Relaxed structures from a DFT study of Zr on Rh's site at the 1/2⟨110⟩ 60° dislocation in Rh (Fm-3m)

They can include metastable forms and reference structures, such as a clean host or a free molecule. Learned potentials proposed many of the starting structures, and made any amorphous part.

The defect in the dipole's cell (Rh629Zr), relaxed in PBEsol with the first 429 atoms held:
630
Lattice="40.6923 0 -0.6684 1.2043 26.2167 0.6924 0 0 8.0214" pbc="T T T"
Rh 19.523 1.009 -0.283
Rh 21.156 3.115 -0.21
Rh 19.806 7.525 -0.113
Rh 23.121 18.385 0.141
Rh 27.5 18.365 0.097
Rh 2.021 7.829 0.24
Rh 25.531 20.588 0.215
Rh 30.449 20.615 0.274
Rh 27.092 22.721 0.34
Rh 22.22 22.829 0.285
Rh 23.88 24.935 0.37
Rh 31.973 22.773 0.484
Rh 35.343 20.712 0.672
Rh 36.815 22.917 0.705
Rh 2.701 1.299 0.774
Rh 40.088 20.876 0.786
Rh 41.566 23.092 0.764
Rh 7.524 1.367 0.937
Rh 4.237 3.482 0.891
Rh 40.325 14.306 0.942
Rh 38.699 18.637 0.91
Rh 17.13 1.117 1.041
Rh 12.33 1.321 1.006
Rh 9.119 3.534 1.036
Rh 37.264 16.377 1.008
Rh 21.91 0.917 1.071
Rh 18.78 3.206 1.115
Rh 13.991 3.427 1.091
Rh 5.761 5.64 1.101
Rh 34.191 18.426 1.138
Rh 20.435 5.313 1.179
Rh 15.682 5.508 1.171
Rh 10.679 5.668 1.161
Rh 17.535 7.624 1.223
Rh 13.092 7.872 1.235
Rh 8.712 7.89 1.279
Rh 19.139 9.757 1.275
Rh 14.644 9.988 1.295
Rh 10.167 10.113 1.344
Rh 20.701 11.896 1.32
Rh 16.198 12.118 1.341
Rh 4.257 7.856 1.431
Rh 5.706 10.07 1.444
Rh 7.198 12.293 1.428
Rh 11.697 12.292 1.371
Rh 22.263 14.033 1.359
Rh 17.765 14.255 1.383
Rh 13.247 14.443 1.402
Rh 8.709 14.504 1.432
Rh 23.808 16.174 1.398
Rh 19.325 16.389 1.43
Rh 14.805 16.59 1.442
Rh 29.72 18.397 1.384
Rh 2.382 25.305 1.436
Rh 2.685 12.212 1.54
Rh 4.172 14.444 1.496
Rh 1.112 16.556 1.548
Rh 5.676 16.668 1.478
Rh 10.244 16.691 1.451
Rh 25.307 18.332 1.461
Rh 20.916 18.511 1.486
Rh 16.405 18.732 1.489
Rh 2.59 18.792 1.498
Rh 7.199 18.879 1.478
Rh 11.812 18.861 1.483
Rh 22.987 20.644 1.546
Rh 18.137 20.854 1.539
Rh 4.077 21.012 1.474
Rh 13.427 21.012 1.526
Rh 8.749 21.069 1.501
Rh 5.6 23.218 1.488
Rh 7.151 25.407 1.544
Rh 1.209 9.975 1.613
Rh 28.017 20.592 1.568
Rh 24.642 22.739 1.644
Rh 19.818 22.943 1.608
Rh 15.054 23.141 1.586
Rh 10.326 23.24 1.551
Rh 11.919 25.398 1.622
Rh 32.883 20.661 1.745
Rh 29.538 22.744 1.726
Rh 26.279 24.889 1.735
Rh 21.478 25.03 1.687
Rh 16.687 25.248 1.658
Rh 34.413 22.821 1.972
Rh 0.304 1.219 2.051
Rh 1.797 3.434 2.077
Rh 37.731 20.793 2.1
Rh 39.194 23.009 2.075
Rh 40.692 25.222 2.07
Rh 5.11 1.342 2.204
Rh 40.986 18.722 2.196
Rh 9.931 1.367 2.315
Rh 6.673 3.512 2.323
Rh 3.327 5.594 2.303
Rh 41.111 12.137 2.288
Rh 39.531 16.474 2.272
Rh 36.434 18.532 2.334
Rh 19.523 1.009 2.391
Rh 14.732 1.227 2.363
Rh 16.392 3.313 2.441
Rh 11.568 3.517 2.406
Rh 21.156 3.115 2.464
Rh 18.073 5.403 2.511
Rh 13.223 5.612 2.504
Rh 8.193 5.663 2.482
Rh 19.806 7.525 2.561
Rh 15.296 7.746 2.563
Rh 10.905 7.923 2.589
Rh 16.886 9.868 2.619
Rh 31.955 18.4 2.62
Rh 6.492 7.859 2.666
Rh 7.936 10.096 2.723
Rh 12.404 10.082 2.652
Rh 18.446 12.002 2.666
Rh 13.949 12.223 2.691
Rh 9.446 12.31 2.731
Rh 20.013 14.139 2.709
Rh 15.511 14.36 2.73
Rh 4.946 12.263 2.812
Rh 6.442 14.485 2.795
Rh 10.978 14.492 2.751
Rh 21.568 16.268 2.755
Rh 17.072 16.499 2.775
Rh 3.393 16.621 2.843
Rh 7.96 16.694 2.798
Rh 12.528 16.655 2.783
Rh 23.121 18.385 2.815
Rh 27.5 18.365 2.771
Rh 18.676 18.633 2.826
Rh 4.893 18.845 2.82
Rh 14.114 18.809 2.823
Rh 9.506 18.885 2.816
Rh 1.739 20.95 2.801
Rh 6.413 21.054 2.822
Rh 3.238 23.165 2.794
Rh 4.764 25.371 2.82
Rh 2.021 7.829 2.913
Rh 3.464 10.04 2.855
Rh 1.901 14.385 2.884
Rh 25.531 20.588 2.889
Rh 30.449 20.615 2.948
Rh 20.527 20.749 2.879
Rh 15.775 20.943 2.871
Rh 11.086 21.055 2.852
Rh 17.43 23.051 2.935
Rh 7.963 23.243 2.859
Rh 12.687 23.206 2.908
Rh 9.538 25.418 2.928
Rh 27.092 22.721 3.014
Rh 22.22 22.829 2.959
Rh 23.88 24.935 3.044
Rh 19.08 25.14 3.009
Rh 14.3 25.339 2.979
Rh 31.973 22.773 3.157
Rh 35.343 20.712 3.346
Rh 2.701 1.299 3.447
Rh 36.815 22.917 3.379
Rh 41.566 23.092 3.438
Rh 40.088 20.876 3.459
Rh 7.524 1.367 3.611
Rh 4.237 3.482 3.565
Rh 40.325 14.306 3.616
Rh 38.699 18.637 3.584
Rh 21.91 0.917 3.744
Rh 17.13 1.117 3.714
Rh 12.33 1.321 3.679
Rh 9.119 3.534 3.71
Rh 37.264 16.377 3.682
Rh 18.78 3.206 3.788
Rh 13.991 3.427 3.765
Rh 15.682 5.508 3.845
Rh 5.761 5.64 3.775
Rh 10.679 5.668 3.835
Rh 34.191 18.426 3.811
Rh 20.435 5.313 3.852
Rh 17.535 7.624 3.897
Rh 13.092 7.872 3.909
Rh 19.139 9.757 3.949
Rh 8.712 7.89 3.953
Rh 14.644 9.988 3.969
Rh 10.167 10.113 4.018
Rh 20.7 11.896 3.994
Rh 16.198 12.118 4.015
Rh 11.697 12.292 4.044
Rh 22.263 14.033 4.033
Rh 4.257 7.856 4.105
Rh 5.706 10.07 4.117
Rh 7.198 12.293 4.102
Rh 17.765 14.255 4.057
Rh 13.247 14.443 4.076
Rh 8.709 14.504 4.106
Rh 23.808 16.174 4.072
Rh 19.325 16.389 4.104
Rh 14.805 16.59 4.116
Rh 10.244 16.691 4.125
Rh 25.307 18.332 4.135
Rh 29.72 18.397 4.058
Rh 4.077 21.012 4.148
Rh 2.382 25.305 4.11
Rh 2.685 12.212 4.213
Rh 4.172 14.444 4.17
Rh 1.112 16.556 4.222
Rh 5.676 16.668 4.152
Rh 20.916 18.511 4.16
Rh 16.405 18.732 4.162
Rh 2.59 18.792 4.172
Rh 7.199 18.879 4.152
Rh 11.812 18.861 4.156
Rh 22.987 20.644 4.22
Rh 28.017 20.592 4.242
Rh 18.137 20.854 4.213
Rh 13.427 21.012 4.2
Rh 8.749 21.069 4.175
Rh 5.6 23.218 4.161
Rh 10.326 23.24 4.225
Rh 7.151 25.407 4.217
Rh 1.209 9.975 4.286
Rh 24.642 22.739 4.318
Rh 19.818 22.943 4.282
Rh 15.054 23.141 4.26
Rh 16.687 25.248 4.332
Rh 11.919 25.398 4.295
Rh 32.883 20.661 4.419
Rh 29.538 22.744 4.4
Rh 26.279 24.889 4.408
Rh 21.478 25.03 4.36
Rh 34.413 22.821 4.646
Rh 0.304 1.219 4.725
Rh 39.194 23.009 4.749
Rh 40.692 25.222 4.744
Rh 1.797 3.434 4.751
Rh 37.731 20.793 4.774
Rh 5.11 1.342 4.877
Rh 39.531 16.474 4.946
Rh 40.986 18.722 4.87
Rh 14.732 1.227 5.036
Rh 9.931 1.367 4.989
Rh 6.672 3.512 4.996
Rh 3.327 5.594 4.977
Rh 41.111 12.137 4.962
Rh 36.434 18.532 5.008
Rh 19.523 1.009 5.065
Rh 21.156 3.115 5.138
Rh 16.392 3.313 5.115
Rh 11.568 3.517 5.079
Rh 18.073 5.403 5.184
Rh 13.223 5.612 5.177
Rh 8.193 5.663 5.156
Rh 19.806 7.525 5.234
Rh 15.296 7.746 5.237
Rh 6.492 7.859 5.34
Rh 10.905 7.923 5.263
Rh 16.886 9.868 5.293
Rh 12.404 10.082 5.325
Rh 18.446 12.002 5.34
Rh 31.955 18.4 5.294
Rh 7.936 10.096 5.397
Rh 13.949 12.223 5.365
Rh 9.446 12.31 5.404
Rh 20.013 14.139 5.382
Rh 15.511 14.36 5.403
Rh 10.978 14.492 5.425
Rh 21.568 16.268 5.429
Rh 17.072 16.499 5.448
Rh 27.5 18.365 5.445
Rh 3.464 10.04 5.529
Rh 4.946 12.263 5.486
Rh 6.442 14.485 5.469
Rh 3.393 16.621 5.517
Rh 7.96 16.694 5.472
Rh 12.528 16.655 5.456
Rh 23.121 18.385 5.488
Rh 18.676 18.633 5.5
Rh 4.893 18.845 5.494
Rh 14.114 18.809 5.497
Rh 9.506 18.885 5.49
Rh 1.739 20.95 5.475
Rh 15.775 20.943 5.544
Rh 6.413 21.054 5.496
Rh 11.086 21.055 5.526
Rh 3.238 23.165 5.468
Rh 7.963 23.243 5.533
Rh 4.764 25.371 5.494
Rh 2.021 7.829 5.587
Rh 1.901 14.385 5.557
Rh 25.531 20.588 5.563
Rh 30.449 20.615 5.622
Rh 20.527 20.749 5.552
Rh 22.22 22.829 5.633
Rh 17.43 23.051 5.608
Rh 12.687 23.206 5.582
Rh 9.538 25.418 5.602
Rh 27.091 22.721 5.688
Rh 23.88 24.935 5.718
Rh 19.08 25.14 5.682
Rh 14.3 25.339 5.653
Rh 31.973 22.773 5.831
Rh 35.343 20.712 6.02
Rh 2.701 1.299 6.121
Rh 40.088 20.876 6.133
Rh 36.815 22.917 6.052
Rh 41.566 23.092 6.112
Rh 4.237 3.482 6.239
Rh 7.524 1.367 6.284
Rh 40.325 14.306 6.29
Rh 38.699 18.637 6.258
Rh 21.91 0.917 6.418
Rh 17.13 1.117 6.388
Rh 12.33 1.321 6.353
Rh 13.991 3.427 6.438
Rh 9.119 3.534 6.383
Rh 5.761 5.64 6.449
Rh 37.264 16.377 6.356
Rh 18.78 3.206 6.462
Rh 20.435 5.313 6.526
Rh 15.682 5.508 6.518
Rh 10.679 5.668 6.509
Rh 34.191 18.426 6.485
Rh 17.535 7.624 6.571
Rh 8.712 7.89 6.627
Rh 13.092 7.872 6.583
Rh 19.139 9.757 6.622
Rh 14.644 9.988 6.643
Rh 10.167 10.113 6.691
Rh 20.701 11.896 6.667
Rh 16.198 12.118 6.689
Rh 11.697 12.292 6.718
Rh 22.263 14.033 6.706
Rh 17.765 14.255 6.731
Rh 23.808 16.174 6.746
Rh 29.72 18.397 6.731
Rh 4.257 7.856 6.778
Rh 5.706 10.071 6.791
Rh 7.198 12.293 6.775
Rh 4.172 14.444 6.843
Rh 13.247 14.443 6.75
Rh 8.709 14.504 6.78
Rh 19.325 16.389 6.778
Rh 14.805 16.59 6.79
Rh 5.676 16.668 6.826
Rh 10.244 16.691 6.799
Rh 25.307 18.332 6.808
Rh 20.916 18.511 6.834
Rh 16.405 18.732 6.836
Rh 2.59 18.792 6.846
Rh 7.199 18.879 6.826
Rh 11.812 18.861 6.83
Rh 4.077 21.012 6.821
Rh 8.749 21.069 6.848
Rh 5.6 23.218 6.835
Rh 2.382 25.305 6.784
Rh 2.685 12.212 6.887
Rh 1.112 16.556 6.895
Rh 22.987 20.644 6.893
Rh 28.017 20.592 6.915
Rh 18.137 20.854 6.886
Rh 13.427 21.012 6.874
Rh 15.054 23.141 6.934
Rh 10.326 23.24 6.898
Rh 7.151 25.407 6.891
Rh 1.209 9.975 6.96
Rh 24.642 22.739 6.991
Rh 19.818 22.943 6.956
Rh 21.478 25.03 7.035
Rh 16.687 25.248 7.006
Rh 11.919 25.398 6.969
Rh 32.883 20.661 7.092
Rh 29.538 22.743 7.074
Rh 26.279 24.889 7.082
Rh 34.413 22.821 7.319
Rh 0.304 1.219 7.398
Rh 1.797 3.434 7.424
Rh 37.731 20.793 7.447
Rh 39.194 23.009 7.422
Rh 40.692 25.222 7.417
Rh 40.986 18.722 7.544
Rh 5.11 1.342 7.551
Rh 41.111 12.137 7.635
Rh 39.531 16.474 7.62
Rh 14.732 1.227 7.71
Rh 9.931 1.367 7.662
Rh 6.672 3.512 7.67
Rh 3.327 5.594 7.651
Rh 36.434 18.532 7.681
Rh 16.392 3.313 7.788
Rh 11.568 3.517 7.753
Rh 8.193 5.663 7.829
Rh 18.073 5.403 7.858
Rh 13.223 5.612 7.851
Rh 15.296 7.746 7.911
Rh 10.905 7.924 7.936
Rh 6.492 7.859 8.014
Rh 16.886 9.868 7.967
Rh 12.404 10.082 7.999
Rh 18.446 12.002 8.014
Rh 13.949 12.223 8.038
Rh 31.955 18.4 7.967
Rh 7.936 10.096 8.07
Rh 9.446 12.31 8.078
Rh 20.013 14.139 8.057
Rh 15.511 14.36 8.078
Rh 6.442 14.485 8.143
Rh 10.978 14.492 8.1
Rh 21.568 16.268 8.102
Rh 17.072 16.499 8.123
Rh 7.96 16.694 8.146
Rh 12.528 16.655 8.131
Rh 1.739 20.95 8.149
Rh 3.238 23.165 8.142
Rh 3.464 10.04 8.202
Rh 4.946 12.263 8.16
Rh 1.901 14.385 8.232
Rh 3.393 16.621 8.191
Rh 18.676 18.633 8.174
Rh 4.893 18.845 8.168
Rh 14.114 18.809 8.171
Rh 9.506 18.885 8.164
Rh 20.527 20.749 8.227
Rh 15.775 20.943 8.219
Rh 6.413 21.054 8.171
Rh 11.086 21.055 8.2
Rh 7.963 23.243 8.207
Rh 4.764 25.371 8.168
Rh 17.43 23.051 8.283
Rh 12.687 23.206 8.256
Rh 14.3 25.339 8.327
Rh 9.538 25.418 8.276
Rh 19.08 25.14 8.357
Rh 39.642 9.879 -0.3
Rh 29.058 0.842 -0.171
Rh 24.287 0.856 -0.247
Rh 25.878 3.013 -0.178
Rh 22.78 5.243 -0.15
Rh 38.214 7.618 -0.2
Rh 35.105 9.702 -0.173
Rh 36.584 11.951 -0.236
Rh 33.526 14.05 -0.165
Rh 33.833 0.94 -0.057
Rh 30.609 3.028 -0.112
Rh 35.339 3.16 -0.056
Rh 27.453 5.183 -0.126
Rh 32.147 5.208 -0.11
Rh 36.818 5.379 -0.078
Rh 24.388 7.395 -0.104
Rh 28.976 7.375 -0.114
Rh 33.655 7.464 -0.135
Rh 25.964 9.565 -0.075
Rh 30.524 9.621 -0.113
Rh 21.404 9.667 -0.066
Rh 27.501 11.753 -0.055
Rh 32.039 11.819 -0.12
Rh 38.602 1.123 0.007
Rh 40.091 3.337 0.003
Rh 22.962 11.814 -0.026
Rh 24.513 13.966 0.006
Rh 29.011 13.972 -0.048
Rh 26.044 16.143 0.033
Rh 28.684 24.886 0.438
Rh 33.509 24.952 0.602
Rh 0.869 5.543 0.703
Rh 38.303 25.129 0.701
Rh 40.473 7.723 1.048
Rh 38.847 12.045 1.03
Rh 26.669 0.834 1.121
Rh 23.52 3.049 1.141
Rh 37.376 9.781 1.109
Rh 35.794 14.12 1.095
Rh 31.447 0.881 1.229
Rh 28.219 2.983 1.187
Rh 25.121 5.2 1.197
Rh 29.773 5.168 1.228
Rh 34.468 5.307 1.248
Rh 22.093 7.448 1.227
Rh 26.693 7.37 1.234
Zr 31.314 7.403 1.232
Rh 35.929 7.535 1.185
Rh 32.835 9.664 1.205
Rh 34.326 11.901 1.164
Rh 31.266 13.994 1.238
Rh 32.747 16.217 1.196
Rh 36.214 1.031 1.312
Rh 32.976 3.078 1.256
Rh 37.711 3.245 1.306
Rh 39.176 5.461 1.282
Rh 23.68 9.602 1.267
Rh 28.254 9.558 1.252
Rh 25.232 11.765 1.299
Rh 29.766 11.781 1.256
Rh 26.763 13.947 1.32
Rh 28.274 16.163 1.328
Rh 31.099 24.91 1.845
Rh 35.908 25.031 1.999
Rh 24.287 0.856 2.427
Rh 39.642 9.879 2.373
Rh 36.585 11.951 2.441
Rh 38.06 14.214 2.351
Rh 35.004 16.282 2.438
Rh 29.059 0.843 2.506
Rh 25.877 3.013 2.5
Rh 22.78 5.243 2.523
Rh 27.452 5.183 2.55
Rh 38.214 7.618 2.47
Rh 35.106 9.703 2.502
Rh 33.526 14.049 2.513
Rh 33.833 0.94 2.612
Rh 30.61 3.028 2.563
Rh 35.339 3.16 2.616
Rh 32.148 5.209 2.591
Rh 36.819 5.378 2.594
Rh 24.388 7.395 2.565
Rh 28.974 7.375 2.587
Rh 33.655 7.464 2.564
Rh 25.964 9.565 2.598
Rh 30.523 9.62 2.585
Rh 21.404 9.667 2.607
Rh 22.962 11.814 2.647
Rh 27.501 11.752 2.617
Rh 32.039 11.819 2.556
Rh 29.011 13.972 2.621
Rh 30.506 16.188 2.607
Rh 38.602 1.123 2.68
Rh 40.091 3.337 2.677
Rh 24.513 13.966 2.68
Rh 26.044 16.143 2.707
Rh 28.684 24.886 3.112
Rh 33.509 24.952 3.276
Rh 0.87 5.543 3.377
Rh 38.303 25.129 3.375
Rh 40.473 7.723 3.724
Rh 38.848 12.045 3.705
Rh 26.672 0.836 3.795
Rh 23.52 3.048 3.815
Rh 37.38 9.785 3.782
Rh 34.311 11.871 3.838
Rh 35.794 14.119 3.769
Rh 31.445 0.877 3.902
Rh 28.246 3.012 3.862
Rh 32.989 3.059 3.944
Rh 25.116 5.197 3.871
Rh 29.803 5.207 3.897
Rh 34.477 5.301 3.927
Rh 22.094 7.448 3.902
Rh 26.67 7.372 3.922
Rh 31.317 7.41 3.904
Rh 35.951 7.532 3.87
Rh 23.679 9.603 3.94
Rh 28.246 9.565 3.931
Rh 32.815 9.627 3.875
Rh 29.758 11.804 3.943
Rh 31.267 14 3.912
Rh 32.747 16.218 3.87
Rh 36.216 1.029 3.984
Rh 37.713 3.244 3.978
Rh 39.179 5.46 3.954
Rh 25.23 11.766 3.971
Rh 26.762 13.949 3.993
Rh 28.275 16.162 4.002
Rh 31.098 24.91 4.519
Rh 35.907 25.032 4.674
Rh 39.644 9.879 5.047
Rh 38.059 14.212 5.025
Rh 24.289 0.857 5.101
Rh 38.212 7.617 5.147
Rh 36.58 11.95 5.113
Rh 35.003 16.28 5.112
Rh 29.059 0.847 5.179
Rh 25.883 3.015 5.172
Rh 30.613 3.037 5.236
Rh 22.777 5.243 5.197
Rh 27.46 5.188 5.222
Rh 24.39 7.396 5.241
Rh 29.004 7.38 5.247
Rh 33.627 7.46 5.227
Rh 30.529 9.594 5.246
Rh 35.1 9.697 5.175
Rh 32.037 11.811 5.228
Rh 33.527 14.044 5.184
Rh 33.832 0.943 5.288
Rh 35.348 3.158 5.291
Rh 32.139 5.238 5.25
Rh 36.825 5.372 5.269
Rh 25.959 9.572 5.273
Rh 21.404 9.668 5.281
Rh 22.963 11.814 5.321
Rh 27.493 11.755 5.293
Rh 29.011 13.97 5.297
Rh 30.506 16.191 5.281
Rh 38.603 1.123 5.354
Rh 40.091 3.337 5.351
Rh 24.513 13.965 5.354
Rh 26.043 16.143 5.381
Rh 28.685 24.887 5.786
Rh 33.51 24.95 5.95
Rh 38.304 25.13 6.049
Rh 0.87 5.543 6.05
Rh 40.473 7.723 6.395
Rh 38.847 12.045 6.378
Rh 35.794 14.119 6.441
Rh 26.671 0.836 6.467
Rh 23.52 3.048 6.489
Rh 28.247 3.012 6.538
Rh 25.116 5.197 6.544
Rh 35.95 7.533 6.519
Rh 37.379 9.785 6.456
Rh 34.31 11.871 6.515
Rh 32.748 16.218 6.543
Rh 31.445 0.876 6.576
Rh 32.988 3.059 6.592
Rh 29.803 5.207 6.581
Rh 34.478 5.301 6.59
Rh 39.179 5.46 6.63
Rh 22.094 7.448 6.573
Rh 26.67 7.371 6.57
Rh 31.317 7.411 6.579
Rh 23.679 9.603 6.616
Rh 28.246 9.565 6.594
Rh 32.814 9.628 6.559
Rh 25.23 11.766 6.648
Rh 29.76 11.805 6.593
Rh 31.267 14.001 6.585
Rh 36.216 1.029 6.66
Rh 37.713 3.244 6.655
Rh 26.762 13.949 6.669
Rh 28.275 16.162 6.674
Rh 31.098 24.91 7.192
Rh 35.907 25.032 7.345
Rh 38.06 14.213 7.698
Rh 35.003 16.282 7.785
Rh 30.506 16.188 7.955

The defect in the perfect supercell (Rh242Zr), relaxed in PBEsol with the first 39 atoms held:
243
Lattice="20.8401 0 1.3369 11.5778 19.6482 1.3369 0 0 8.0214" pbc="T T T"
Rh 6.947 6.549 1.337
Rh 8.49 8.733 1.337
Rh 7.719 4.366 2.674
Rh 9.262 6.549 2.674
Rh 6.175 8.733 2.674
Rh 10.806 8.733 2.674
Rh 24.699 8.733 2.674
Rh 16.981 10.916 2.674
Rh 21.612 10.916 2.674
Rh 18.525 13.099 2.674
Rh 20.068 15.282 2.674
Rh 6.947 6.549 4.011
Rh 8.49 8.733 4.011
Rh 19.296 10.916 4.011
Rh 20.84 13.099 4.011
Rh 7.719 4.366 5.348
Rh 9.262 6.549 5.348
Rh 6.175 8.733 5.348
Rh 10.806 8.733 5.348
Rh 24.699 8.733 5.348
Rh 16.981 10.916 5.348
Rh 21.612 10.916 5.348
Rh 18.525 13.099 5.348
Rh 20.068 15.282 5.348
Rh 6.947 6.549 6.685
Rh 8.49 8.733 6.685
Rh 19.296 10.916 6.685
Rh 20.84 13.099 6.685
Rh 7.719 4.366 8.021
Rh 9.262 6.549 8.021
Rh 6.175 8.733 8.021
Rh 10.806 8.733 8.021
Rh 24.699 8.733 8.021
Rh 16.981 10.916 8.021
Rh 21.612 10.916 8.021
Rh 18.525 13.099 8.021
Rh 20.068 15.282 8.021
Rh 19.296 10.916 9.358
Rh 20.84 13.099 9.358
Rh 0.037 0 0.013
Rh 2.349 -0.001 1.349
Rh 6.947 0 1.338
Rh 11.568 -0.001 1.335
Rh 3.867 2.187 1.336
Rh 8.491 2.183 1.336
Rh 13.12 2.183 1.336
Rh 5.406 4.369 1.337
Rh 10.033 4.367 1.337
Rh 14.664 4.368 1.337
Rh 11.576 6.55 1.337
Rh 16.206 6.559 1.335
Rh 13.122 8.731 1.336
Rh 10.034 10.913 1.337
Rh 14.665 10.918 1.336
Rh 11.581 13.089 1.335
Rh 13.123 15.28 1.337
Rh 16.171 0 1.35
Rh 17.74 2.218 1.351
Rh 4.638 0 2.675
Rh 9.26 -0.001 2.675
Rh 13.859 0.001 2.687
Rh 18.526 0.001 2.673
Rh 1.545 2.181 2.673
Rh 6.181 2.185 2.673
Rh 10.802 2.185 2.673
Rh 15.432 2.186 2.679
Rh 20.064 2.177 2.668
Rh 3.088 4.367 2.674
Rh 12.347 4.369 2.672
Rh 16.968 4.399 2.687
Rh 21.613 4.367 2.673
Rh 4.632 6.55 2.674
Rh 13.89 6.553 2.673
Rh 18.526 6.557 2.673
Rh 23.157 6.551 2.674
Rh 15.436 8.735 2.675
Rh 20.069 8.736 2.674
Rh 7.718 10.913 2.675
Rh 12.351 10.913 2.675
Rh 26.242 10.913 2.674
Rh 9.26 13.091 2.674
Rh 13.897 13.096 2.673
Rh 23.153 13.097 2.675
Rh 27.787 13.092 2.676
Rh 10.818 15.25 2.687
Rh 15.44 15.28 2.673
Rh 24.693 15.279 2.676
Rh 29.329 15.274 2.675
Rh 30.885 17.431 2.688
Rh 12.354 17.461 2.679
Rh 16.985 17.463 2.673
Rh 21.609 17.464 2.674
Rh 26.235 17.462 2.675
Rh 2.35 -0.001 3.998
Rh 6.949 0.001 4.01
Rh 11.571 0 4.01
Rh 16.203 0.003 4.011
Rh 3.866 2.188 4.01
Rh 8.491 2.184 4.011
Rh 13.114 2.191 4.01
Rh 17.747 2.189 4.011
Rh 5.406 4.368 4.01
Rh 10.034 4.368 4.011
Rh 14.656 4.372 4.011
Rh 19.295 4.367 4.01
Rh 11.576 6.551 4.011
Rh 16.206 6.556 4.011
Rh 20.84 6.551 4.01
Rh 13.121 8.733 4.011
Rh 17.752 8.738 4.011
Rh 22.384 8.734 4.011
Rh 10.034 10.911 4.011
Rh 14.666 10.915 4.011
Rh 23.927 10.916 4.011
Rh 11.581 13.092 4.011
Rh 16.211 13.097 4.011
Rh 25.47 13.097 4.012
Rh 13.131 15.277 4.011
Rh 17.753 15.28 4.011
Rh 22.381 15.281 4.011
Rh 27.014 15.282 4.01
Rh 14.673 17.458 4.011
Rh 19.296 17.464 4.011
Rh 23.921 17.461 4.012
Rh 28.563 17.471 4.007
Rh 11.585 19.646 4.011
Rh 0.038 0 5.335
Rh 4.64 0.001 5.349
Rh 9.262 0 5.347
Rh 13.86 0.001 5.335
Rh 18.524 -0.001 5.348
Rh 1.552 2.187 5.346
Rh 6.178 2.185 5.347
Rh 10.802 2.185 5.348
Rh 15.433 2.187 5.343
Rh 3.094 4.369 5.346
Rh 12.347 4.368 5.349
Rh 16.969 4.399 5.335
Rh 21.613 4.367 5.349
Rh 4.634 6.552 5.347
Rh 13.89 6.553 5.349
Rh 18.527 6.558 5.348
Rh 23.157 6.551 5.347
Rh 15.436 8.735 5.346
Rh 20.069 8.736 5.347
Rh 7.718 10.913 5.347
Rh 12.351 10.914 5.347
Rh 26.243 10.915 5.348
Rh 9.261 13.091 5.348
Rh 13.897 13.096 5.349
Rh 23.155 13.098 5.348
Rh 27.787 13.098 5.348
Rh 10.819 15.25 5.335
Rh 15.44 15.28 5.349
Rh 24.699 15.281 5.348
Rh 29.332 15.282 5.348
Rh 12.355 17.463 5.342
Rh 16.985 17.463 5.349
Rh 21.606 17.464 5.348
Rh 26.242 17.467 5.348
Rh 30.88 17.46 5.348
Rh 20.064 2.177 5.352
Rh 2.328 0.001 6.684
Rh 6.947 0 6.685
Rh 11.569 0 6.687
Rh 16.172 0 6.672
Rh 3.862 2.185 6.684
Rh 8.49 2.182 6.684
Rh 13.12 2.183 6.684
Rh 17.742 2.218 6.671
Rh 5.405 4.368 6.684
Rh 10.032 4.367 6.685
Rh 14.665 4.368 6.685
Rh 19.297 4.375 6.683
Rh 11.576 6.55 6.685
Rh 16.206 6.559 6.686
Rh 20.841 6.556 6.682
Rh 13.122 8.731 6.686
Rh 17.753 8.736 6.685
Rh 22.385 8.736 6.684
Rh 10.034 10.913 6.685
Rh 14.665 10.918 6.686
Rh 23.928 10.916 6.685
Rh 11.581 13.09 6.687
Rh 16.21 13.099 6.685
Rh 25.47 13.098 6.684
Rh 13.123 15.281 6.685
Rh 17.754 15.281 6.685
Rh 22.381 15.28 6.684
Rh 27.014 15.282 6.686
Rh 14.667 17.465 6.685
Rh 19.296 17.466 6.685
Rh 23.92 17.461 6.685
Rh 28.563 17.471 6.69
Rh 4.64 0 8.019
Rh 9.262 0 8.021
Rh 13.882 -0.001 8.022
Zr 18.524 0 8.021
Rh 1.552 2.187 8.022
Rh 6.178 2.185 8.021
Rh 10.805 2.185 8.021
Rh 15.441 2.181 8.021
Rh 20.09 2.214 8.02
Rh 3.094 4.369 8.023
Rh 12.348 4.367 8.021
Rh 16.979 4.378 8.021
Rh 21.633 4.396 8.021
Rh 4.633 6.552 8.022
Rh 13.892 6.55 8.021
Rh 18.525 6.553 8.021
Rh 23.158 6.552 8.021
Rh 15.436 8.736 8.021
Rh 20.069 8.735 8.021
Rh 7.718 10.914 8.022
Rh 12.351 10.912 8.022
Rh 26.244 10.915 8.021
Rh 9.262 13.096 8.022
Rh 13.895 13.099 8.022
Rh 23.153 13.097 8.021
Rh 27.787 13.093 8.02
Rh 10.809 15.271 8.022
Rh 15.439 15.281 8.022
Rh 24.693 15.279 8.02
Rh 29.33 15.274 8.021
Rh 30.887 17.431 8.008
Rh 12.346 17.468 8.022
Rh 16.982 17.464 8.022
Rh 21.609 17.464 8.022
Rh 26.235 17.461 8.021
Rh 19.297 4.375 9.359
Rh 20.84 6.556 9.36
Rh 17.753 8.736 9.358
Rh 22.383 8.734 9.359
Rh 23.928 10.917 9.358
Rh 16.211 13.099 9.358
Rh 25.469 13.097 9.359
Rh 17.755 15.281 9.358
Rh 22.381 15.28 9.358
Rh 26.994 15.253 9.359
Rh 28.537 17.435 9.36
Rh 14.667 17.465 9.358
Rh 19.297 17.466 9.359
Rh 23.925 17.463 9.359
